Relaxed point defects in SbH3IK5 (P4mm)

Each is one defect in a periodic cell, named by the atoms that it adds and removes. Nearby atoms may have rearranged, and its site needn't be the most stable one. Unless it was free, the lattice is the bulk crystal's, which may come from another functional.

Sb in place of one K atom (H15I5K24Sb6, charge +2), loosely relaxed in r2SCAN+rVV10:
50
Lattice="0 5.498 9.8043 10.996 -5.498 0 5.498 10.996 0" pbc="T T T"
K 8.23 -2.93 0.022
Sb 3.214 2.739 0.036
K 8.277 2.792 0.013
K 13.576 2.851 0.02
K 8.361 8.373 0.033
H 5.242 0.217 1.579
H 5.381 5.142 1.584
H 5.466 11.012 1.647
H 11.033 0.037 1.655
H 11.017 5.479 1.685
H 3.107 2.744 2.207
K 11.079 -2.741 2.367
H 8.278 2.758 2.642
K 2.672 5.505 2.598
H 8.208 8.231 2.647
K 5.444 8.265 2.632
H 13.73 8.27 2.607
K 8.325 -0.014 2.724
K 10.979 2.748 2.708
H 13.73 2.744 2.654
K 13.722 5.509 2.719
K 8.163 10.998 2.663
K 8.306 5.495 2.764
K 5.668 2.722 2.885
K 10.984 8.163 2.861
I 5.429 5.509 4.95
I 5.459 11.091 4.942
I 11.041 0.022 5.003
I 10.961 10.971 4.97
I 11.019 5.386 5.081
K 5.75 8.297 6.912
K 8.241 0.003 7.172
H 2.72 2.731 7.22
K 5.483 2.746 7.161
H 8.213 2.777 7.238
K 2.687 5.463 7.215
K 8.25 5.491 7.213
H 8.321 8.252 7.176
K 10.99 8.263 7.24
H 13.722 8.254 7.207
K 8.232 11.008 7.198
K 5.433 13.751 7.17
K 13.659 5.563 7.26
K 11.029 2.71 7.497
H 3.27 8.233 7.84
Sb 10.875 5.52 9.719
Sb 5.188 5.979 9.665
Sb 5.096 10.585 9.673
Sb 5.506 16.301 9.717
Sb 10.884 11.117 9.751

Sb in place of one K atom (H15I5K24Sb6, charge +4), relaxed in r2SCAN+rVV10:
50
Lattice="0 5.498 9.8043 10.996 -5.498 0 5.498 10.996 0" pbc="T T T"
K 8.325 -2.848 0.029
K 13.589 2.663 0.034
K 8.161 2.848 0.024
K 8.398 8.334 0.021
Sb 2.751 2.747 0.13
H 11.277 -0.259 1.629
H 5.209 0.259 1.616
H 5.236 5.207 1.635
H 5.773 11.27 1.642
H 11.002 5.503 1.695
H 2.755 2.749 2.108
H 8.298 2.695 2.618
H 13.793 2.793 2.642
H 8.201 8.193 2.608
H 13.705 8.299 2.621
K 11.02 2.798 2.747
K 13.703 5.535 2.738
K 10.924 -2.741 2.816
K 5.584 2.736 2.815
K 8.301 5.469 2.782
K 2.752 5.563 2.776
K 5.506 8.244 2.763
K 10.97 8.202 2.795
K 8.241 10.915 2.822
K 8.247 -0.002 2.855
I 11.033 0.022 4.988
I 5.469 5.484 4.971
I 11.031 5.487 5.019
I 5.486 10.995 4.979
I 10.964 10.999 4.979
K 10.869 2.751 7.088
K 2.75 5.385 7.099
K 8.245 5.499 7.118
K 13.755 5.628 7.089
K 5.617 8.246 7.06
K 8.216 0.025 7.155
H 2.705 2.698 7.214
K 5.483 2.722 7.174
H 8.19 2.798 7.234
H 8.292 8.201 7.232
K 11.015 8.273 7.154
H 13.792 8.312 7.249
K 8.261 10.966 7.184
K 5.492 13.75 7.171
H 2.757 8.24 8
Sb 11.468 4.958 9.728
Sb 0.524 5.979 9.735
Sb 5.009 6.058 9.722
Sb 4.967 10.511 9.731
Sb 10.996 10.993 9.754

Sb in place of one K atom (H15I5K24Sb6, charge -2), loosely relaxed in r2SCAN+rVV10:
50
Lattice="0 5.498 9.8043 10.996 -5.498 0 5.498 10.996 0" pbc="T T T"
K 13.874 2.858 0.058
K 2.403 3.076 0.108
K 8.273 7.731 0.11
H 11.026 -0.491 1.446
Sb 2.277 -0.088 1.411
H 5.643 -0.133 1.409
H 10.642 5.688 1.477
H 5.573 5.458 1.666
K 4.946 2.349 2.413
K 8.29 -0.035 2.536
K 11.019 2.804 2.496
H 8.281 2.579 2.598
K 13.734 5.629 2.595
H 13.669 8.303 2.643
K 10.688 8.425 2.588
H 13.771 2.95 2.681
H 2.627 3.396 2.727
K 2.827 5.833 2.708
K 5.76 8.438 2.742
K 11.214 -3.03 2.843
H 8.26 7.486 2.769
K 8.024 5.064 3.036
H 6.991 10.891 2.965
I 11.009 0.022 4.861
I 11.047 5.531 4.925
I 5.623 0.008 4.979
I 5.352 5.528 5.116
I 5.183 11.001 5.257
K 8.218 10.977 6.926
K 11.016 2.737 7.102
H 8.278 2.784 7.075
K 8.316 5.541 7.142
H 8.258 8.279 7.122
K 8.352 0.061 7.182
K 5.487 2.737 7.233
K 11.008 8.3 7.223
H 13.715 8.311 7.226
K 5.396 8.229 7.343
H 2.695 8.272 7.285
H 8.211 13.681 7.26
K 5.502 13.841 7.301
K 13.616 5.551 7.356
K 2.696 5.471 7.536
Sb 5.832 5.458 9.495
Sb 11.09 10.94 9.62
Sb 10.782 0.143 9.745
Sb 10.964 5.73 9.668
Sb 5.416 10.963 9.731
K 8.345 2.832 9.793
K 8.192 8.337 9.782

Sb in place of one K atom (H15I5K24Sb6, charge -4), loosely relaxed in r2SCAN+rVV10:
50
Lattice="0 5.498 9.8043 10.996 -5.498 0 5.498 10.996 0" pbc="T T T"
K 8.25 -2.712 0.006
K 13.925 2.961 0.001
K 8.246 8.797 0.099
K 2.817 1.916 0.214
H 10.942 -0.426 1.478
H 5.567 5.404 1.478
H 10.97 5.781 1.531
K 2.819 5.738 2.236
H 2.743 3.341 2.293
K 8.204 5.282 2.285
H 8.273 7.683 2.368
H 3.945 0.034 2.471
K 8.253 -0.044 2.471
K 10.984 2.787 2.496
K 13.726 5.603 2.526
H 7.02 11.044 2.483
H 8.235 2.67 2.591
H 13.716 2.874 2.635
K 11.282 -3.035 2.691
K 5.211 2.461 2.678
H 13.739 8.271 2.66
K 5.819 8.592 2.694
K 10.717 8.566 2.67
Sb 8.231 11.037 3.721
I 5.494 5.501 4.721
I 11.056 0.026 4.753
I 10.999 5.475 4.93
I 6.036 0.01 5.152
I 4.945 10.984 5.232
K 2.768 5.469 7.009
H 8.313 2.77 7.115
K 8.185 5.472 7.085
H 8.309 8.245 7.145
K 8.255 11.057 7.109
H 2.754 2.796 7.221
K 5.457 8.133 7.247
H 13.711 8.204 7.231
K 11.022 8.264 7.227
K 5.513 13.824 7.239
K 8.481 0.047 7.3
K 11.031 2.688 7.332
K 5.517 2.807 7.261
H 2.726 8.146 7.297
K 13.597 5.363 7.543
Sb 5.509 11.013 9.549
Sb 5.696 5.435 9.618
Sb 11.024 10.923 9.63
Sb 10.877 0.026 9.707
Sb 10.894 5.695 9.667
K 8.053 8.106 9.737

Sb in place of one K atom (H15I5K24Sb6, charge +1, atomic moments summing to 0.5 μB), relaxed in r2SCAN+rVV10:
50
Lattice="0 5.498 9.8043 10.996 -5.498 0 5.498 10.996 0" pbc="T T T"
K 8.218 -2.894 0.025
Sb 3.03 2.497 0.007
K 8.295 2.874 0.014
K 13.631 2.868 0.032
K 8.241 8.243 0.021
H 11.017 0.015 1.649
H 5.26 0.226 1.581
H 5.513 5.322 1.602
H 5.598 11.037 1.61
H 11.041 5.462 1.683
H 2.933 2.604 2.314
K 2.769 5.422 2.348
K 11.094 -2.756 2.372
H 8.245 2.767 2.645
K 5.457 8.235 2.605
H 13.71 8.291 2.612
K 8.294 0.017 2.698
K 10.993 2.736 2.73
H 13.716 2.716 2.658
K 5.56 2.825 2.703
K 8.258 5.523 2.687
K 13.753 5.503 2.721
H 8.26 8.25 2.667
K 8.155 10.945 2.657
K 10.977 8.156 2.846
I 10.984 11.018 4.935
I 11.025 -0.009 4.957
I 5.409 5.566 4.997
I 5.449 11.042 4.977
I 11.089 5.385 5.115
K 8.229 0.012 7.163
H 2.752 2.713 7.174
K 5.472 2.778 7.16
H 8.209 2.791 7.232
K 2.627 5.376 7.205
K 8.236 5.517 7.179
H 13.727 8.242 7.214
H 8.301 8.253 7.178
K 11.013 8.254 7.228
K 5.641 8.388 7.178
K 8.273 11.013 7.199
K 5.448 13.736 7.189
K 11.043 2.697 7.504
K 13.765 5.472 7.508
H 3.057 7.969 7.852
Sb 10.83 5.547 9.719
Sb 5.135 5.894 9.66
Sb 16.373 10.844 9.693
Sb 5.58 11.143 9.695
Sb 10.961 11.109 9.743

Sb in place of one K atom (H15I5K24Sb6, charge -1, atomic moments summing to 0.4 μB), loosely relaxed in r2SCAN+rVV10:
50
Lattice="0 5.498 9.8043 10.996 -5.498 0 5.498 10.996 0" pbc="T T T"
K 8.292 -2.672 0.002
K 8.332 7.767 0.041
K 13.828 2.794 0.081
K 2.562 3.076 0.068
Sb 2.208 -0.099 1.443
H 5.616 -0.107 1.437
H 11.133 -0.468 1.501
H 10.617 5.688 1.494
H 5.522 5.517 1.683
K 8.294 -0.02 2.545
K 5.181 2.463 2.495
K 10.993 2.779 2.514
H 8.186 2.639 2.594
K 13.692 5.588 2.644
H 13.716 8.288 2.64
K 10.778 8.407 2.601
H 13.765 2.876 2.689
H 2.678 3.187 2.671
K 2.807 5.719 2.741
H 8.237 7.716 2.677
K 5.664 8.393 2.846
K 11.135 -2.964 2.891
K 8.075 5.213 2.911
H 6.936 10.957 3.006
I 11.008 0.024 4.894
I 11.002 5.546 4.926
I 5.621 -0.011 4.955
I 5.399 5.494 5.082
I 5.171 11.001 5.249
K 8.227 10.969 6.877
H 8.286 2.752 7.13
K 11.012 2.761 7.101
H 8.254 8.263 7.118
K 8.317 0.05 7.153
K 5.488 2.717 7.207
K 8.288 5.519 7.162
K 11.008 8.298 7.228
H 8.205 13.688 7.217
K 13.603 5.561 7.338
K 5.415 8.234 7.321
H 2.694 8.264 7.256
H 13.739 8.331 7.259
K 5.499 13.816 7.293
K 2.695 5.474 7.407
Sb 5.711 5.466 9.51
Sb 11.113 10.934 9.643
Sb 10.938 5.625 9.683
Sb 5.435 11.001 9.741
Sb 10.84 0.108 9.778
K 8.196 8.329 9.762

Sb in place of one K atom (H15I5K24Sb6, charge -3, atomic moments summing to 0.4 μB), loosely relaxed in r2SCAN+rVV10:
50
Lattice="0 5.498 9.8043 10.996 -5.498 0 5.498 10.996 0" pbc="T T T"
K 8.239 -2.688 0.029
K 13.923 2.919 0.019
K 8.271 8.644 0.077
K 2.803 2.043 0.198
H 10.954 -0.45 1.484
H 5.564 5.42 1.508
H 10.963 5.748 1.543
H 3.938 -0.031 2.335
H 2.735 3.338 2.343
K 2.813 5.733 2.303
K 8.208 5.275 2.354
H 8.271 7.672 2.376
H 7.017 11.142 2.353
K 8.267 -0.033 2.523
K 10.986 2.789 2.49
H 8.233 2.664 2.587
H 13.734 2.878 2.633
K 13.7 5.597 2.585
K 5.236 2.5 2.697
H 13.764 8.275 2.659
K 5.805 8.524 2.717
K 10.722 8.518 2.691
K 11.263 -2.976 2.753
Sb 8.234 11.029 3.596
I 5.495 5.498 4.748
I 11.049 0.047 4.79
I 10.994 5.486 4.944
I 5.974 0.011 5.149
I 4.972 10.982 5.215
K 2.779 5.462 7.001
K 8.254 11.037 7.048
K 8.184 5.479 7.071
H 8.297 8.235 7.144
H 2.753 2.782 7.198
K 5.511 2.793 7.238
H 8.31 2.762 7.154
K 5.453 8.158 7.222
H 13.742 8.24 7.248
K 11.027 8.257 7.244
K 5.524 13.791 7.209
K 8.469 0.045 7.284
K 11.042 2.734 7.271
H 2.727 8.145 7.307
K 13.601 5.381 7.531
Sb 5.66 5.445 9.633
Sb 5.51 11.021 9.577
Sb 11.074 10.955 9.63
Sb 10.901 0.026 9.717
Sb 10.858 5.65 9.664
K 8.057 8.151 9.741

Sb in place of one H atom (H14I5K25Sb6, charge +2), loosely relaxed in r2SCAN+rVV10:
50
Lattice="0 5.498 9.8043 10.996 -5.498 0 5.498 10.996 0" pbc="T T T"
Sb 11.1 0.096 0.034
K 8.279 2.448 0.039
K 8.314 -2.7 0.069
K 13.749 2.773 0.092
K 2.7 2.971 0.076
Sb 10.641 5.537 0.074
Sb 5.802 5.567 0.093
H 5.494 7.295 0.218
H 10.981 7.255 0.164
K 8.207 8.624 0.304
H 5.42 -0.08 1.694
H 5.578 10.903 1.671
H 11.087 -0.033 1.777
K 2.758 0.292 2.558
K 10.986 -2.71 2.682
H 8.262 2.746 2.674
H 13.713 2.791 2.697
H 2.802 2.908 2.687
H 13.749 8.233 2.66
K 11.071 8.299 2.731
K 8.311 -0.004 2.761
K 5.56 2.789 2.795
K 8.224 5.49 2.84
K 13.75 5.524 2.787
K 5.404 8.294 2.814
K 10.972 2.749 2.858
K 2.717 5.566 2.878
H 8.222 8.406 2.882
I 5.556 0.001 4.948
I 5.502 11.054 4.948
I 10.962 5.602 5.041
I 11.065 -0.058 5.143
I 5.448 5.55 5.122
K 8.278 9.14 5.375
K 13.752 5.557 7.143
K 8.238 -0.073 7.21
K 5.448 2.603 7.257
H 8.186 2.562 7.268
K 10.977 2.79 7.278
K 8.204 5.181 7.254
H 8.265 7.624 7.277
H 13.75 8.229 7.297
H 2.796 8.394 7.275
K 5.508 13.641 7.273
K 2.765 5.788 7.358
K 10.978 8.295 7.403
K 5.575 8.375 7.425
Sb 8.213 11.216 8.304
Sb 10.907 0.011 9.739
Sb 5.463 5.542 9.759

Sb in place of one H atom (H14I5K25Sb6, charge +1, atomic moments summing to 0.4 μB), loosely relaxed in r2SCAN+rVV10:
50
Lattice="0 5.498 9.8043 10.996 -5.498 0 5.498 10.996 0" pbc="T T T"
K 8.355 -2.766 0.045
Sb 11.012 0.092 0.014
K 8.24 2.447 0.013
K 13.724 2.777 0.102
K 2.665 3.022 0.087
Sb 11.025 5.502 0.106
Sb 5.432 5.57 0.153
H 11.274 7.228 0.204
H 5.324 7.31 0.237
K 8.211 8.642 0.322
H 5.429 -0.102 1.669
H 5.568 10.912 1.655
H 11.12 -0.041 1.755
K 2.765 0.285 2.525
K 8.244 5.514 2.615
K 10.97 -2.716 2.695
K 8.321 0.008 2.669
H 8.255 2.764 2.651
H 13.692 2.789 2.732
H 2.76 2.879 2.713
K 13.698 5.514 2.734
K 11.085 8.261 2.739
H 13.767 8.251 2.651
K 5.554 2.844 2.78
K 2.737 5.57 2.836
K 5.395 8.25 2.818
K 10.962 2.771 2.854
H 8.237 8.46 2.93
I 5.647 -0.002 4.877
I 5.406 11.038 4.906
I 11.088 -0.085 5.139
I 5.438 5.516 5.135
I 10.92 5.597 5.055
K 8.273 9.341 5.461
H 8.214 2.556 7.236
K 8.17 5.179 7.233
K 13.698 5.568 7.19
H 8.233 7.633 7.218
K 13.785 10.897 7.222
K 5.427 2.491 7.288
K 10.982 2.786 7.262
H 13.742 8.224 7.287
H 2.78 8.393 7.285
K 5.552 13.546 7.309
K 2.786 5.797 7.354
K 10.941 8.352 7.419
K 5.581 8.448 7.453
Sb 8.263 11.174 8.614
Sb 10.97 0.018 9.719
Sb 5.467 5.546 9.737

H in place of one K atom (H16I5K24Sb5, charge -2), loosely relaxed in r2SCAN+rVV10:
50
Lattice="0 5.498 9.8043 10.996 -5.498 0 5.498 10.996 0" pbc="T T T"
K 8.144 2.745 0.042
K 13.83 2.918 0.049
K 8.365 -2.789 0.069
K 8.149 8.66 0.127
K 2.715 2.197 0.153
H 4.493 0.015 1.21
H 10.716 -0.797 1.33
H 5.488 5.49 1.64
H 10.928 5.551 1.642
H 7.447 10.974 2.143
K 2.711 5.594 2.38
K 8.172 5.425 2.503
K 8.246 -0.043 2.643
K 10.966 2.773 2.593
H 2.763 3.04 2.618
K 13.748 5.547 2.626
H 8.253 7.965 2.644
K 10.864 8.369 2.644
K 5.351 2.608 2.69
H 8.181 2.717 2.684
H 13.719 2.807 2.682
H 13.709 8.252 2.714
K 5.643 8.533 2.679
H 8.025 10.975 2.69
K 11.21 -3.118 2.756
I 10.978 -0.026 4.793
I 5.451 5.51 4.895
I 10.98 5.483 4.953
I 11.019 10.982 5.077
I 5.306 10.971 5.223
K 2.634 5.467 7.044
K 8.196 5.475 7.133
K 8.296 0.028 7.245
H 2.703 2.761 7.238
H 8.163 2.797 7.2
H 8.197 8.219 7.207
H 13.634 8.193 7.229
K 10.968 2.68 7.272
K 5.438 2.761 7.303
H 2.715 8.171 7.281
K 5.417 8.176 7.284
K 10.95 8.227 7.266
K 8.186 11.042 7.267
K 5.42 13.835 7.31
K 13.634 5.406 7.423
Sb 5.666 5.448 9.747
Sb 10.881 5.666 9.7
Sb 5.456 10.962 9.706
Sb 10.938 10.99 9.703
Sb 16.362 11.027 9.754

H in place of one K atom (H16I5K24Sb5, charge -1, atomic moments summing to 0.4 μB), loosely relaxed in r2SCAN+rVV10:
50
Lattice="0 5.498 9.8043 10.996 -5.498 0 5.498 10.996 0" pbc="T T T"
K 8.153 2.761 0.032
K 13.751 2.887 0.046
K 8.233 -2.794 0.064
K 2.746 2.296 0.144
K 8.259 8.545 0.104
H 4.422 -0.05 1.136
H 10.69 -0.693 1.466
H 5.484 5.507 1.627
H 10.959 5.563 1.649
H 7.459 11.001 2.185
K 2.733 5.611 2.428
K 8.193 5.416 2.54
K 8.228 -0.053 2.648
K 10.955 2.76 2.591
H 2.768 3.05 2.607
H 8.258 7.974 2.63
K 5.355 2.583 2.726
H 8.195 2.705 2.663
H 13.729 2.828 2.668
K 13.705 5.536 2.715
H 13.757 8.225 2.694
K 10.86 8.379 2.69
H 8.029 11 2.733
K 11.215 -3.06 2.817
K 5.671 8.474 2.768
I 10.979 -0.011 4.815
I 5.471 5.507 4.878
I 10.96 5.494 4.979
I 10.987 10.975 5.071
I 5.307 10.968 5.201
K 2.706 5.474 7.029
K 8.174 5.461 7.147
K 8.241 0 7.177
H 8.196 2.741 7.204
K 10.959 2.677 7.173
H 2.687 2.779 7.226
H 8.185 8.215 7.214
H 13.648 8.21 7.236
K 8.19 11.034 7.234
K 5.425 13.832 7.201
K 5.448 2.76 7.254
H 2.69 8.165 7.293
K 5.421 8.201 7.266
K 10.93 8.22 7.267
K 13.645 5.413 7.414
Sb 5.656 5.483 9.724
Sb 10.902 5.473 9.685
Sb 10.958 10.991 9.709
Sb 16.371 10.997 9.741
Sb 5.481 11.148 9.695

H in place of one I atom (H16I4K25Sb5, charge -2), relaxed in r2SCAN+rVV10:
50
Lattice="0 5.498 9.8043 10.996 -5.498 0 5.498 10.996 0" pbc="T T T"
Sb 5.466 -0.006 0.03
K 8.28 -2.801 0.057
H 11.341 -0.232 1.589
H 5.435 10.887 1.559
H 10.818 5.479 1.671
H 5.442 0.114 1.783
K 8.222 0.053 2.542
K 10.994 2.749 2.482
K 8.11 11.001 2.526
H 2.709 2.759 2.616
H 8.254 2.778 2.629
H 13.71 2.786 2.611
H 8.243 8.277 2.633
K 10.946 8.258 2.567
K 11.016 -2.909 2.708
K 5.463 3.034 2.654
K 2.998 5.549 2.69
K 13.892 5.462 2.686
K 5.482 8.211 2.733
H 13.746 8.239 2.682
H 5.492 5.65 2.771
K 7.982 5.534 2.851
H 5.514 11.017 3.953
I 11 0.03 4.911
I 10.928 5.518 4.951
I 11.001 11.009 4.988
I 5.508 5.351 5.641
K 8.054 10.978 6.928
K 13.785 5.502 7.032
K 5.465 13.686 7.043
H 2.727 2.728 7.127
H 2.662 8.209 7.088
H 8.298 8.209 7.141
H 13.674 8.296 7.06
K 8.265 -0.008 7.21
H 8.252 2.713 7.247
K 10.983 2.764 7.207
K 5.453 8.291 7.19
K 10.984 8.259 7.284
K 5.445 2.613 7.446
K 2.681 5.462 7.406
K 8.288 5.499 7.446
Sb 5.436 11.014 9.278
Sb 10.952 0.034 9.628
Sb 10.95 5.519 9.713
K 13.912 8.104 9.743
Sb 11.034 10.966 9.749
K 2.823 8.464 9.762
K 8.052 8.536 9.786
K 7.994 13.479 9.778

I in place of one K atom (H15I6K24Sb5, charge -2), loosely relaxed in r2SCAN+rVV10:
50
Lattice="0 5.498 9.8043 10.996 -5.498 0 5.498 10.996 0" pbc="T T T"
K 13.781 2.505 0.033
K 2.907 2.875 0.111
Sb 5.52 5.523 0.094
Sb 10.9 5.532 0.194
H 4.196 5.455 1.233
H 5.789 11.005 1.618
H 5.229 -0.07 1.668
H 11.225 -0.098 1.691
H 11.369 5.564 1.878
K 8.371 0.042 2.355
K 10.956 -2.795 2.522
K 13.768 5.421 2.461
K 5.595 2.777 2.577
H 8.291 2.8 2.555
K 10.969 2.766 2.619
K 5.508 8.217 2.563
H 13.757 8.225 2.556
H 13.718 2.64 2.679
K 8.267 5.563 2.719
K 11.019 8.267 2.667
H 8.259 8.361 2.712
H 2.749 2.72 2.78
K 2.653 5.43 3.197
K 8.306 11.017 3.473
I 6.033 0.02 4.781
I 5.1 11.007 4.778
I 5.564 5.518 5.05
I 10.826 -0.001 5.056
I 10.974 5.457 5.077
K 5.201 2.52 7.111
H 2.745 3.405 7.124
K 5.787 8.526 7.134
K 10.736 8.45 7.147
I 8.295 11.025 7.12
K 5.779 13.546 7.134
H 8.209 2.57 7.209
K 13.725 5.553 7.232
H 8.256 7.619 7.225
H 13.645 8.225 7.232
K 10.996 2.718 7.326
H 2.765 8.404 7.251
K 8.188 5.202 7.362
K 2.83 5.814 7.41
K 13.724 10.873 7.396
K 8.227 8.528 9.667
Sb 16.447 10.964 9.711
K 8.258 13.746 9.731
K 8.05 2.642 9.796
Sb 11.038 5.48 9.756
Sb 5.544 5.55 9.764

One H vacancy (H29I10K50Sb10, charge -1), relaxed in r2SCAN+rVV10:
99
Lattice="5.498 10.996 -9.8043 5.498 10.996 9.8043 10.996 -5.498 -9.8043" pbc="T T T"
Sb 16.491 5.5 -19.541
K 10.992 2.748 -12.364
H 13.744 2.741 -12.426
K 13.736 5.5 -12.354
H 13.733 8.253 -12.423
K 16.494 8.261 -12.365
K 13.74 10.999 -12.371
K 10.969 8.263 -12.334
Sb 10.991 0.026 -9.887
Sb 10.996 5.511 -9.874
Sb 11.028 11 -9.871
Sb 16.504 11.004 -9.879
K 13.748 2.744 -9.805
K 8.237 2.756 -9.793
K 13.74 8.261 -9.797
K 8.146 8.352 -9.767
K 13.753 13.737 -9.788
K 19.336 13.838 -9.774
H 10.992 -0.04 -8.142
H 10.998 5.496 -8.128
H 10.971 10.999 -8.123
H 16.486 10.999 -8.132
K 10.994 -2.835 -7.188
K 8.245 -0.016 -7.174
K 10.994 2.746 -7.159
H 13.747 2.747 -7.172
K 8.251 5.512 -7.158
K 13.733 5.505 -7.177
K 5.5 8.326 -7.179
K 10.985 8.258 -7.158
H 13.744 8.255 -7.163
K 16.496 8.256 -7.181
K 8.168 10.995 -7.175
K 10.992 13.748 -7.162
K 16.504 13.743 -7.161
K 19.325 16.482 -7.18
H 8.215 -2.727 -7.129
H 8.243 2.751 -7.149
H 8.28 8.217 -7.114
K 13.741 11 -7.144
H 13.749 13.742 -7.143
H 19.208 13.712 -7.121
H 8.283 13.769 -7.13
I 5.465 0.006 -4.787
I 10.997 0.013 -4.828
I 5.497 5.497 -4.79
I 11.028 5.496 -4.788
I 10.999 10.996 -4.791
I 16.492 10.97 -4.789
I 11.004 16.527 -4.788
I 16.491 16.496 -4.79
I 5.5 10.994 -4.732
H 13.729 2.734 -2.619
H 2.77 2.763 -2.618
H 8.246 2.751 -2.618
K 8.254 5.496 -2.559
H 8.26 8.244 -2.615
H 13.728 8.262 -2.619
H 13.742 13.75 -2.621
H 8.252 13.758 -2.619
K 10.998 13.754 -2.558
H 13.762 19.229 -2.611
K 2.64 0.001 -2.512
K 5.479 2.741 -2.524
K 11.017 2.759 -2.534
K 2.739 5.472 -2.532
K 13.854 5.49 -2.514
K 16.491 8.138 -2.518
K 5.505 8.236 -2.55
K 11.02 8.233 -2.53
K 8.26 10.998 -2.549
K 13.75 10.977 -2.527
K 8.262 16.522 -2.539
K 13.737 16.522 -2.518
K 11.001 19.351 -2.513
Sb 5.497 5.495 -0.071
Sb 10.97 5.497 -0.069
Sb 5.5 10.996 -0.092
Sb 10.995 10.99 -0.069
Sb 11.003 16.465 -0.064
K 2.654 2.638 0.024
K 13.842 8.133 0.027
K 8.261 8.243 0.009
K 8.246 13.766 0.007
H 5.499 11.001 1.65
H 5.519 5.496 1.675
H 11.027 5.492 1.678
H 10.986 11.007 1.676
H 10.999 16.524 1.683
K 2.741 5.48 2.628
K 5.499 8.236 2.63
H 8.252 8.245 2.643
K 11.009 8.238 2.646
K 8.257 10.998 2.627
H 8.248 13.753 2.642
K 8.259 16.51 2.643
K 8.256 5.493 2.656
K 10.996 13.749 2.663
I 5.499 10.997 4.879
